Relaxed point defects in AgGa5Se8 (P1)

Each is one defect in a periodic cell, named by the atoms that it adds and removes. Nearby atoms may have rearranged, and its site needn't be the most stable one. Unless it was free, the lattice is the bulk crystal's, which may come from another functional.

One interstitial Ga atom (Ag10Ga51Se80, charge +1), relaxed in r2SCAN+rVV10:
141
Lattice="-1.2124 -11.1203 0.006 -3.1312 0.3464 -11.8385 22.1216 -5.2092 -11.8311" pbc="T T T"
Se 16.618 -11.711 -22.623
Se 17.033 -5.998 -22.493
Ga 18.158 -7.588 -21.154
Ga 17.598 -13.215 -21.049
Se 14.002 -5.658 -20.612
Se 13.313 -11.353 -20.418
Se 16.275 -8.868 -20.079
Se 15.678 -14.4 -19.997
Ga 11.738 -9.69 -19.507
Ga 12.375 -4.163 -19.538
Se 18.798 -11.78 -19.413
Se 19.391 -6.245 -19.43
Ga 14.849 -7.211 -18.968
Ga 14.268 -12.809 -18.764
Se 10.173 -10.958 -18.286
Ga 17.226 -10.272 -18.33
Se 10.796 -5.418 -18.309
Ga 17.853 -4.737 -18.321
Se 12.96 -8.299 -17.885
Se 12.339 -13.932 -17.813
Ga 8.488 -9.461 -17.496
Ga 9.111 -3.917 -17.514
Se 16.067 -5.985 -17.198
Se 15.504 -11.498 -17.087
Se 17.789 -14.493 -16.664
Se 18.388 -8.943 -16.663
Se 6.727 -10.794 -16.608
Se 7.347 -5.241 -16.612
Ga 13.893 -9.817 -16.227
Ga 14.502 -4.334 -16.198
Se 9.205 -13.612 -15.912
Se 9.816 -8.043 -15.91
Ag 5.219 -9.033 -15.383
Ag 5.84 -3.479 -15.389
Se 12.075 -11.157 -15.299
Se 12.658 -5.629 -15.269
Ga 19.382 -10.495 -14.977
Ga 20.018 -4.95 -15.045
Se 14.591 -14.051 -14.802
Ga 7.593 -12.089 -14.844
Se 15.178 -8.386 -14.85
Ga 8.199 -6.53 -14.836
Se 18.226 -6.265 -14.28
Se 17.628 -11.888 -14.196
Se 3.251 -10.27 -14.188
Ga 10.598 -9.544 -14.201
Se 3.865 -4.707 -14.193
Ga 11.184 -3.995 -14.206
Se 20.182 -14.689 -13.71
Se 20.733 -9.049 -13.679
Ga 13.029 -12.698 -13.605
Se 6.656 -7.794 -13.568
Se 7.267 -2.229 -13.573
Ga 13.643 -7.092 -13.538
Ag 15.819 -10.206 -13.179
Se 8.758 -10.712 -13.147
Se 9.349 -5.153 -13.136
Ag 16.602 -4.664 -13.005
Ga 4.366 -11.857 -12.775
Ga 4.972 -6.297 -12.778
Se 11.223 -13.931 -12.488
Ga 18.59 -13.402 -12.5
Se 11.844 -8.373 -12.466
Ga 19.257 -7.544 -12.528
Se 0.253 -9.711 -12.399
Se 0.866 -4.152 -12.399
Se 3.203 -7.632 -11.879
Se 3.809 -2.07 -11.881
Se 13.996 -11.493 -11.817
Ag -4.299 -10.756 -11.843
Se 14.603 -5.801 -11.8
Ga 9.743 -12.22 -11.495
Se 17.388 -8.661 -11.487
Ga 10.346 -6.662 -11.49
Se 16.924 -14.611 -11.248
Se 5.642 -10.427 -11.15
Ga -1.307 -8.304 -11.231
Se 6.249 -4.87 -11.151
Ga -0.693 -2.741 -11.236
Ga 17.252 -11.2 -11.128
Ag 1.175 -11.399 -10.651
Ag 1.782 -5.843 -10.652
Se 8.523 -7.991 -10.538
Se 9.133 -2.428 -10.543
Ga 15.249 -13.094 -10.449
Ga 15.749 -7.332 -10.346
Ga 4.051 -8.894 -10.084
Ga 4.659 -3.335 -10.089
Se 11.031 -10.867 -10.045
Se -2.948 -9.579 -9.972
Se 11.632 -5.305 -10.042
Se -2.362 -3.974 -9.966
Se 13.457 -14.35 -9.487
Ga 6.464 -11.926 -9.458
Se 14.078 -8.816 -9.528
Se -0.287 -6.945 -9.499
Ga 7.067 -6.367 -9.456
Se 0.334 -1.398 -9.495
Se 2.457 -10.1 -8.772
Ga 9.524 -9.486 -8.824
Se 3.075 -4.555 -8.777
Ga 10.127 -3.921 -8.824
Se 5.204 -7.509 -8.399
Se 5.813 -1.949 -8.406
Ag 11.934 -12.596 -8.279
Ag 12.546 -7.062 -8.301
Ga 0.838 -8.488 -8.125
Ga 1.454 -2.948 -8.128
Se 7.694 -10.728 -7.737
Se 8.295 -5.161 -7.738
Se 10.536 -8.222 -7.096
Se 11.147 -2.667 -7.094
Se -1.007 -9.777 -7.034
Se -0.396 -4.241 -7.044
Ga 6.211 -9.023 -6.762
Ga 6.812 -3.459 -6.761
Se 2.099 -7.184 -6.416
Se 2.719 -1.631 -6.432
Ga -2.441 -8.138 -5.909
Ga -1.84 -2.603 -5.936
Se 4.382 -10.344 -5.809
Se 4.985 -4.783 -5.809
Ga -0.022 -11.215 -5.338
Se 7.523 -7.661 -5.348
Ga 0.574 -5.65 -5.317
Se 8.127 -2.102 -5.346
Ga 2.924 -8.743 -4.696
Ga 3.526 -3.183 -4.697
Se -1.18 -6.92 -4.195
Se -0.559 -1.384 -4.244
Ga 5.403 -11.862 -4.108
Ga 6.016 -6.299 -4.114
Se 1.08 -9.931 -3.615
Se 1.686 -4.367 -3.605
Se 4.215 -7.556 -3.035
Se 4.811 -1.994 -3.032
Ga 2.085 -11.498 -1.91
Ga 2.704 -5.943 -1.915
Se 0.912 -7.317 -1.2
Se 1.51 -1.754 -1.19
Ag -0.461 -5.443 -0.076

One interstitial Ga atom (Ag10Ga51Se80, charge +2, atomic moments summing to 0.7 μB), loosely relaxed in r2SCAN+rVV10:
141
Lattice="-1.2124 -11.1203 0.006 -3.1312 0.3464 -11.8385 22.1216 -5.2092 -11.8311" pbc="T T T"
Se 16.4 -11.572 -22.515
Se 16.99 -6.02 -22.509
Ga 17.462 -13.133 -21.107
Ga 18.09 -7.578 -21.128
Se 13.394 -11.252 -20.639
Se 13.995 -5.689 -20.636
Se 15.637 -14.424 -20.036
Se 16.256 -8.863 -20.044
Ga 11.799 -9.734 -19.58
Ga 12.392 -4.179 -19.575
Se 18.734 -11.795 -19.411
Se 19.342 -6.233 -19.422
Ga 14.823 -7.197 -18.956
Ga 14.206 -12.755 -18.947
Se 10.235 -10.97 -18.295
Ga 17.184 -10.276 -18.312
Se 10.823 -5.406 -18.287
Ga 17.795 -4.717 -18.319
Se 12.341 -13.894 -17.883
Se 12.953 -8.328 -17.891
Ga 19.575 -13.344 -17.719
Ga 20.175 -7.784 -17.725
Ga 8.57 -9.462 -17.533
Ga 9.152 -3.898 -17.525
Se 15.433 -11.542 -17.176
Se 16.045 -5.982 -17.181
Se 17.733 -14.519 -16.63
Se 6.793 -10.796 -16.624
Se 18.332 -8.962 -16.63
Se 7.38 -5.228 -16.599
Ga 13.912 -9.83 -16.237
Ga 14.521 -4.274 -16.239
Se 9.244 -13.603 -15.91
Se 9.866 -8.045 -15.917
Ag 5.436 -8.92 -15.459
Ag 5.862 -3.485 -15.394
Se 12.102 -11.171 -15.275
Se 12.708 -5.612 -15.278
Ga 19.303 -10.504 -14.912
Ga 8.3 -6.51 -14.852
Ga 19.918 -4.937 -14.914
Se 14.616 -14.038 -14.806
Ga 7.677 -12.065 -14.844
Se 15.219 -8.474 -14.809
Se 3.455 -10.36 -14.348
Se 17.542 -11.894 -14.208
Ga 10.657 -9.544 -14.201
Se 18.16 -6.33 -14.209
Se 3.846 -4.674 -14.184
Ga 11.26 -3.982 -14.207
Se 20.074 -14.609 -13.643
Ga 13.124 -12.658 -13.564
Se 20.682 -9.068 -13.648
Ga 13.729 -7.095 -13.564
Se 7.311 -2.227 -13.598
Se 6.719 -7.761 -13.545
Ga 1.95 -8.711 -13.274
Se 8.79 -10.693 -13.136
Se 9.401 -5.137 -13.138
Ag 15.986 -10.191 -12.99
Ag 16.598 -4.631 -12.991
Ga 5.126 -6.176 -12.849
Ga 4.46 -11.914 -12.679
Se 11.28 -13.916 -12.483
Se 11.888 -8.358 -12.482
Ga 18.485 -13.233 -12.424
Ga 19.1 -7.68 -12.43
Se 0.814 -4.058 -12.405
Se 0.045 -9.865 -12.235
Se 3.824 -2.068 -11.915
Ag 20.855 -16.25 -11.818
Se 14.062 -11.439 -11.779
Ag 21.506 -10.732 -11.847
Se 14.67 -5.875 -11.781
Se 3.331 -7.428 -11.654
Ga 9.807 -12.215 -11.508
Ga 10.414 -6.658 -11.51
Se 16.877 -14.538 -11.238
Se 17.483 -8.98 -11.248
Ga -1.473 -8.154 -11.152
Ga -0.78 -2.688 -11.188
Se 5.663 -10.392 -11.138
Se 6.291 -4.818 -11.121
Ag 1.664 -5.678 -10.609
Se 9.169 -2.411 -10.555
Ag 1.239 -11.524 -10.538
Se 8.569 -7.983 -10.546
Ga 15.233 -13.044 -10.407
Ga 15.846 -7.481 -10.414
Se 11.685 -5.297 -10.052
Ga 4.662 -3.309 -10.073
Se 11.082 -10.863 -10.046
Se -3.028 -9.511 -9.962
Ga 4.101 -8.951 -9.951
Se -2.411 -3.963 -9.979
Se 13.444 -14.346 -9.492
Se 14.057 -8.784 -9.501
Se -0.314 -6.888 -9.489
Ga 7.128 -6.373 -9.466
Se 0.301 -1.366 -9.461
Ga 6.528 -11.928 -9.45
Ga 9.596 -9.473 -8.836
Se 3.063 -4.497 -8.758
Ga 10.189 -3.913 -8.844
Se 2.403 -10.072 -8.737
Se 5.239 -7.482 -8.366
Se 5.825 -1.903 -8.421
Ag 11.957 -12.594 -8.261
Ag 12.579 -7.024 -8.277
Ga 0.743 -8.467 -8.092
Ga 1.385 -2.933 -8.074
Se 8.323 -5.142 -7.756
Se 7.732 -10.707 -7.74
Se 10.561 -8.214 -7.086
Se 11.142 -2.655 -7.085
Se -1.071 -9.768 -7.022
Se -0.467 -4.204 -7.025
Ga 6.253 -9.023 -6.763
Ga 6.832 -3.453 -6.816
Se 2.027 -7.115 -6.478
Se 2.67 -1.602 -6.404
Se 4.371 -10.317 -5.843
Se 4.987 -4.758 -5.836
Se 7.564 -7.634 -5.364
Ga -0.148 -11.232 -5.314
Ga 0.457 -5.647 -5.32
Se 8.122 -2.109 -5.35
Ga 2.799 -8.746 -4.804
Ga 3.48 -3.188 -4.723
Ga 5.304 -11.905 -4.223
Se -1.245 -6.93 -4.191
Ga 6.084 -6.233 -4.169
Se -0.648 -1.37 -4.191
Se 1.009 -9.922 -3.613
Se 1.621 -4.325 -3.633
Se 4.116 -7.436 -3.15
Se 4.783 -1.992 -3.034
Ga 1.943 -11.558 -2.021
Ga 2.568 -5.802 -1.855
Se 0.871 -7.306 -1.228
Se 1.403 -1.736 -1.157

Se in place of one Ag atom (Ag9Ga50Se81, charge +3), relaxed in r2SCAN+rVV10:
140
Lattice="-1.2124 -11.1203 0.006 -3.1312 0.3464 -11.8385 22.1216 -5.2092 -11.8311" pbc="T T T"
Se 17.007 -6.082 -22.556
Se 16.445 -11.549 -22.489
Ga 17.456 -13.11 -21.055
Ga 18.155 -7.622 -21.025
Se 13.391 -11.244 -20.624
Se 14.031 -5.698 -20.646
Se 15.664 -14.431 -20.027
Se 16.269 -8.846 -20.042
Ga 11.757 -9.741 -19.552
Ga 12.378 -4.177 -19.573
Se 18.781 -11.806 -19.423
Se 19.39 -6.225 -19.401
Ga 14.191 -12.749 -18.936
Ga 14.798 -7.192 -18.926
Se 10.211 -10.978 -18.28
Ga 17.195 -10.292 -18.318
Se 10.837 -5.427 -18.299
Ga 17.795 -4.736 -18.299
Se 12.349 -13.903 -17.885
Se 12.958 -8.344 -17.871
Ga 8.524 -9.467 -17.501
Ga 9.148 -3.912 -17.514
Se 15.453 -11.543 -17.179
Se 16.045 -5.978 -17.168
Se 17.78 -14.508 -16.638
Se 6.758 -10.802 -16.613
Se 18.372 -8.973 -16.648
Se 7.376 -5.239 -16.619
Ga 13.902 -9.843 -16.199
Ga 14.495 -4.272 -16.203
Se 9.24 -13.614 -15.905
Se 9.837 -8.047 -15.905
Ag 5.259 -9.049 -15.388
Ag 5.866 -3.501 -15.384
Se 12.093 -11.178 -15.271
Se 12.699 -5.622 -15.272
Ga 19.368 -10.527 -14.966
Ga 19.932 -5.005 -15.034
Se 14.612 -14.011 -14.813
Ga 7.626 -12.09 -14.843
Se 15.231 -8.476 -14.796
Ga 8.228 -6.524 -14.84
Se 17.612 -11.916 -14.197
Se 3.261 -10.259 -14.189
Ga 10.614 -9.547 -14.196
Se 18.132 -6.283 -14.247
Se 3.843 -4.687 -14.196
Ga 11.223 -3.99 -14.193
Se 20.723 -9.066 -13.692
Se 20.035 -14.624 -13.617
Ga 13.082 -12.663 -13.55
Se 6.659 -7.777 -13.571
Ga 13.688 -7.114 -13.555
Se 7.283 -2.232 -13.576
Se 8.773 -10.713 -13.139
Se 9.38 -5.153 -13.135
Ag 16.015 -10.198 -12.989
Ag 16.562 -4.591 -12.99
Ga 4.389 -11.862 -12.791
Ga 4.981 -6.28 -12.793
Ga 19.053 -7.747 -12.597
Se 11.27 -13.925 -12.47
Se 11.872 -8.371 -12.475
Se 0.297 -9.748 -12.417
Se 0.819 -4.091 -12.433
Ga 18.421 -13.169 -12.316
Se 3.194 -7.607 -11.881
Se 3.815 -2.066 -11.888
Se 14.094 -11.438 -11.788
Se -4.318 -10.754 -11.807
Se 14.684 -5.887 -11.79
Ga 9.77 -12.219 -11.491
Ga 10.379 -6.662 -11.492
Ga -1.193 -8.23 -11.365
Se 16.863 -14.544 -11.211
Se 5.651 -10.424 -11.165
Se 17.537 -8.945 -11.241
Se 6.258 -4.868 -11.161
Ga -0.679 -2.822 -11.086
Ag 1.758 -5.812 -10.686
Ag 1.194 -11.43 -10.622
Se 8.546 -7.993 -10.544
Se 9.15 -2.427 -10.546
Ga 15.203 -13.032 -10.369
Ga 15.827 -7.471 -10.396
Ga 4.086 -8.879 -10.105
Ga 4.687 -3.331 -10.102
Se 11.059 -10.865 -10.044
Se -2.95 -9.477 -10.018
Se 11.665 -5.302 -10.048
Se -2.431 -4.011 -9.975
Se 13.435 -14.357 -9.495
Ga 6.484 -11.923 -9.47
Se 14.066 -8.794 -9.501
Se -0.332 -6.958 -9.523
Ga 7.098 -6.367 -9.47
Se 0.318 -1.385 -9.462
Se 2.461 -10.076 -8.787
Ga 9.554 -9.483 -8.826
Se 3.053 -4.546 -8.804
Ga 10.16 -3.919 -8.831
Se 5.216 -7.501 -8.41
Se 5.815 -1.942 -8.412
Ag 11.938 -12.591 -8.265
Ag 12.55 -7.035 -8.279
Ga 0.86 -8.474 -8.134
Ga 1.461 -2.949 -8.104
Se 7.703 -10.727 -7.741
Se 8.313 -5.162 -7.746
Se -1.016 -9.76 -7.067
Se 10.553 -8.227 -7.088
Se 11.154 -2.67 -7.083
Se -0.414 -4.235 -7.034
Ga 6.233 -9.019 -6.783
Ga 6.837 -3.458 -6.791
Se 2.099 -7.15 -6.428
Se 2.718 -1.609 -6.442
Ga -2.463 -8.159 -5.916
Ga -1.871 -2.625 -5.91
Se 4.381 -10.338 -5.819
Se 4.992 -4.782 -5.831
Ga -0.049 -11.219 -5.367
Se 7.536 -7.669 -5.346
Ga 0.555 -5.655 -5.317
Se 8.127 -2.117 -5.332
Ga 2.947 -8.724 -4.728
Ga 3.545 -3.188 -4.741
Se -1.202 -6.946 -4.203
Se -0.58 -1.366 -4.228
Ga 5.436 -11.837 -4.12
Ga 6.046 -6.289 -4.131
Se 1.041 -9.894 -3.651
Se 1.675 -4.328 -3.623
Se 4.205 -7.532 -3.047
Se 4.789 -1.986 -3.047
Ga 2.14 -11.42 -2.036
Ga 2.696 -5.917 -1.983
Se 0.894 -7.279 -1.236
Se 1.53 -1.713 -1.111
Ag -0.591 -5.525 -0.063

Se in place of one Ag atom (Ag9Ga50Se81, charge +1), relaxed in r2SCAN+rVV10:
140
Lattice="-1.2124 -11.1203 0.006 -3.1312 0.3464 -11.8385 22.1216 -5.2092 -11.8311" pbc="T T T"
Se 16.413 -11.594 -22.515
Se 17.004 -6.034 -22.501
Ga 17.557 -13.146 -21.157
Ga 18.159 -7.588 -21.155
Se 13.458 -11.306 -20.629
Se 14.014 -5.699 -20.609
Se 15.715 -14.44 -20.043
Se 16.304 -8.867 -20.041
Ga 12.464 -4.114 -19.582
Ga 11.877 -9.861 -19.506
Se 18.783 -11.806 -19.421
Se 19.395 -6.248 -19.426
Ga 14.317 -12.792 -18.933
Ga 14.879 -7.227 -18.939
Se 10.213 -11.028 -18.302
Ga 17.26 -10.281 -18.318
Ga 17.866 -4.733 -18.321
Se 10.939 -5.264 -18.143
Se 12.411 -13.879 -17.872
Se 12.98 -8.356 -17.887
Ga 19.645 -13.36 -17.731
Ga 8.566 -9.516 -17.47
Ga 9.07 -3.831 -17.529
Se 15.487 -11.532 -17.163
Se 16.076 -5.978 -17.175
Se 7.354 -5.235 -16.675
Se 17.772 -14.524 -16.631
Se 6.751 -10.79 -16.627
Se 18.385 -8.956 -16.636
Ga 13.94 -9.851 -16.21
Ga 14.559 -4.279 -16.211
Se 9.21 -13.588 -15.916
Se 9.84 -8.044 -15.922
Ag 5.223 -9.034 -15.408
Ag 5.843 -3.468 -15.437
Se 12.103 -11.165 -15.261
Se 12.733 -5.598 -15.249
Ga 19.358 -10.518 -14.931
Ga 8.207 -6.511 -14.878
Ga 19.964 -4.962 -14.93
Se 14.623 -14.021 -14.769
Ga 7.595 -12.073 -14.834
Se 15.219 -8.465 -14.786
Se 17.581 -11.892 -14.202
Se 3.243 -10.244 -14.218
Ga 10.627 -9.539 -14.198
Se 18.178 -6.333 -14.205
Se 3.869 -4.688 -14.233
Ga 11.224 -3.979 -14.214
Se 20.108 -14.641 -13.642
Se 20.698 -9.074 -13.632
Se 6.655 -7.763 -13.61
Se 7.244 -2.211 -13.6
Ga 13.091 -12.661 -13.545
Ga 13.7 -7.113 -13.541
Se 8.762 -10.687 -13.155
Se 9.347 -5.12 -13.195
Ag 16.001 -10.208 -12.999
Ag 16.59 -4.663 -12.984
Ga 4.346 -11.831 -12.799
Ga 4.964 -6.271 -12.803
Se 11.25 -13.914 -12.478
Se 11.835 -8.326 -12.479
Ga 18.537 -13.257 -12.439
Se 0.241 -9.692 -12.415
Ga 19.132 -7.685 -12.433
Se 0.851 -4.133 -12.414
Se 3.192 -7.601 -11.907
Se 3.796 -2.048 -11.906
Ag 20.907 -16.308 -11.827
Se 14.084 -11.454 -11.757
Se 14.636 -5.874 -11.752
Ga 9.745 -12.218 -11.523
Ga 10.337 -6.597 -11.521
Se 16.903 -14.564 -11.258
Se 5.618 -10.398 -11.168
Se 17.473 -8.98 -11.236
Ga -1.327 -8.288 -11.247
Se 6.233 -4.841 -11.174
Ga -0.721 -2.73 -11.247
Ag 1.15 -11.387 -10.666
Ag 1.762 -5.825 -10.663
Se 8.484 -7.946 -10.599
Se 9.115 -2.39 -10.572
Ga 15.275 -13.076 -10.42
Ga 15.905 -7.415 -10.446
Se 11.032 -10.855 -10.072
Ga 4.013 -8.871 -10.104
Ga 4.631 -3.309 -10.105
Se -2.977 -9.538 -9.994
Se 11.593 -5.311 -10.035
Se -2.374 -3.979 -9.993
Se 13.463 -14.348 -9.5
Ga 6.447 -11.897 -9.483
Se 14.118 -8.897 -9.494
Se -0.292 -6.941 -9.509
Ga 7.032 -6.335 -9.471
Se 0.314 -1.384 -9.509
Ga 9.462 -9.479 -8.953
Ga 10.105 -3.916 -8.886
Se 2.439 -10.089 -8.787
Se 3.056 -4.525 -8.787
Se 5.179 -7.492 -8.415
Se 5.794 -1.911 -8.428
Ag 11.936 -12.595 -8.315
Ga 0.805 -8.49 -8.121
Ga 1.417 -2.931 -8.123
Se 7.697 -10.69 -7.755
Se 12.956 -7.525 -7.793
Se 8.27 -5.128 -7.766
Se 10.596 -8.273 -7.157
Se 9.907 -13.756 -7.145
Se -1.036 -9.784 -7.033
Se -0.423 -4.227 -7.038
Ga 6.178 -9.003 -6.777
Ga 6.785 -3.43 -6.787
Se 2.074 -7.175 -6.425
Se 2.681 -1.615 -6.424
Ga -1.863 -2.593 -5.907
Se 4.359 -10.329 -5.824
Se 4.97 -4.761 -5.826
Se 7.523 -7.66 -5.378
Se 8.106 -2.074 -5.373
Ga -0.073 -11.21 -5.315
Ga 0.534 -5.652 -5.318
Ga 2.891 -8.73 -4.704
Ga 3.491 -3.173 -4.702
Se -1.205 -6.93 -4.195
Se -0.598 -1.373 -4.199
Ga 5.373 -11.849 -4.122
Ga 6.001 -6.283 -4.141
Se 1.053 -9.914 -3.613
Se 1.656 -4.359 -3.61
Se 4.201 -7.537 -3.056
Se 4.787 -1.978 -3.046
Ga 2.056 -11.48 -1.911
Ga 2.679 -5.923 -1.918
Se 0.89 -7.294 -1.201
Se 1.484 -1.733 -1.193
Ag -0.589 -5.538 -0.011

Se in place of one Ag atom (Ag9Ga50Se81, charge +2, atomic moments summing to 0.7 μB), relaxed in r2SCAN+rVV10:
140
Lattice="-1.2124 -11.1203 0.006 -3.1312 0.3464 -11.8385 22.1216 -5.2092 -11.8311" pbc="T T T"
Se 16.396 -11.557 -22.535
Se 16.969 -6.079 -22.539
Ga 17.463 -13.064 -21.094
Ga 18.117 -7.638 -21.061
Se 13.389 -11.243 -20.631
Se 14.018 -5.7 -20.647
Se 15.676 -14.41 -20.041
Se 16.252 -8.871 -20.037
Ga 11.763 -9.742 -19.562
Ga 12.385 -4.172 -19.582
Se 18.769 -11.778 -19.414
Se 19.365 -6.236 -19.427
Ga 14.203 -12.753 -18.948
Ga 14.804 -7.2 -18.939
Se 10.21 -10.975 -18.285
Ga 17.197 -10.283 -18.303
Se 10.837 -5.416 -18.304
Ga 17.809 -4.72 -18.315
Se 12.35 -13.899 -17.891
Se 12.951 -8.34 -17.879
Ga 19.642 -13.36 -17.748
Ga 20.24 -7.81 -17.746
Ga 8.528 -9.464 -17.504
Ga 9.15 -3.908 -17.517
Se 15.442 -11.542 -17.179
Se 16.047 -5.973 -17.188
Se 17.772 -14.506 -16.643
Se 6.761 -10.797 -16.612
Se 18.366 -8.956 -16.644
Se 7.379 -5.233 -16.62
Ga 13.9 -9.842 -16.213
Ga 14.503 -4.274 -16.221
Se 9.239 -13.609 -15.907
Se 9.838 -8.044 -15.91
Ag 5.254 -9.043 -15.389
Ag 5.867 -3.489 -15.389
Se 12.09 -11.176 -15.273
Se 12.699 -5.62 -15.281
Ga 19.351 -10.52 -14.96
Ga 19.948 -4.954 -14.971
Se 14.607 -14.022 -14.811
Ga 7.627 -12.086 -14.842
Se 15.222 -8.475 -14.805
Ga 8.231 -6.522 -14.843
Se 18.134 -6.286 -14.269
Se 17.595 -11.907 -14.204
Se 3.261 -10.258 -14.192
Ga 10.616 -9.547 -14.201
Se 3.864 -4.695 -14.2
Ga 11.229 -3.989 -14.201
Se 20.706 -9.06 -13.685
Se 20.085 -14.68 -13.586
Ga 13.086 -12.666 -13.557
Se 6.671 -7.78 -13.576
Ga 13.692 -7.111 -13.562
Se 7.283 -2.226 -13.577
Se 8.774 -10.709 -13.139
Se 9.384 -5.148 -13.14
Ag 16.006 -10.204 -12.998
Ag 16.573 -4.616 -12.995
Ga 4.387 -11.855 -12.789
Ga 4.988 -6.289 -12.792
Ga 19.04 -7.727 -12.59
Se 11.266 -13.923 -12.475
Se 11.87 -8.367 -12.482
Ga 18.484 -13.259 -12.404
Se 0.262 -9.729 -12.401
Se 0.864 -4.151 -12.427
Se 3.21 -7.623 -11.887
Se 3.816 -2.057 -11.886
Se 14.08 -11.441 -11.792
Se 14.671 -5.885 -11.792
Ga 9.772 -12.219 -11.495
Ga 10.38 -6.661 -11.498
Se -2.906 0.029 -11.429
Se 17.515 -8.95 -11.253
Ga -1.231 -8.205 -11.328
Se 16.864 -14.547 -11.236
Se 5.652 -10.424 -11.159
Se 6.252 -4.862 -11.158
Ga -0.674 -2.825 -11.182
Ag 1.806 -5.831 -10.66
Ag 1.18 -11.417 -10.627
Se 8.545 -7.985 -10.544
Se 9.152 -2.426 -10.546
Ga 15.223 -13.035 -10.394
Ga 15.827 -7.475 -10.407
Ga 4.077 -8.884 -10.097
Ga 4.675 -3.322 -10.095
Se 11.055 -10.86 -10.045
Se 11.662 -5.301 -10.049
Se -2.424 -3.993 -10.007
Se -2.901 -9.376 -9.905
Se 13.443 -14.349 -9.504
Ga 6.486 -11.922 -9.466
Se 14.059 -8.79 -9.502
Se -0.291 -6.93 -9.513
Ga 7.091 -6.362 -9.469
Se 0.3 -1.391 -9.509
Se 2.457 -10.079 -8.782
Ga 9.55 -9.479 -8.828
Se 3.058 -4.523 -8.782
Ga 10.158 -3.919 -8.831
Se 5.214 -7.499 -8.407
Se 5.821 -1.936 -8.411
Ag 11.948 -12.59 -8.274
Ag 12.553 -7.031 -8.278
Ga 0.847 -8.473 -8.125
Ga 1.435 -2.93 -8.116
Se 7.703 -10.719 -7.742
Se 8.31 -5.156 -7.746
Se 10.552 -8.224 -7.088
Se 11.161 -2.666 -7.091
Se -1.009 -9.763 -7.039
Se -0.426 -4.222 -7.037
Ga 6.226 -9.015 -6.776
Ga 6.832 -3.452 -6.782
Se 2.093 -7.148 -6.424
Se 2.701 -1.603 -6.439
Se 4.38 -10.336 -5.821
Se 4.995 -4.776 -5.825
Ga -0.06 -11.216 -5.337
Se 7.535 -7.663 -5.348
Ga 0.538 -5.648 -5.32
Se 8.131 -2.105 -5.338
Ga 2.933 -8.725 -4.726
Ga 3.531 -3.18 -4.74
Se -1.212 -6.934 -4.204
Se -0.605 -1.354 -4.226
Ga 5.426 -11.84 -4.119
Ga 6.037 -6.29 -4.126
Se 1.045 -9.889 -3.636
Se 1.675 -4.334 -3.623
Se 4.21 -7.542 -3.053
Se 4.789 -1.979 -3.05
Ga 2.12 -11.424 -2.015
Ga 2.702 -5.923 -1.975
Se 0.89 -7.268 -1.233
Se 1.536 -1.775 -1.209
Ag -0.616 -5.529 -0.056
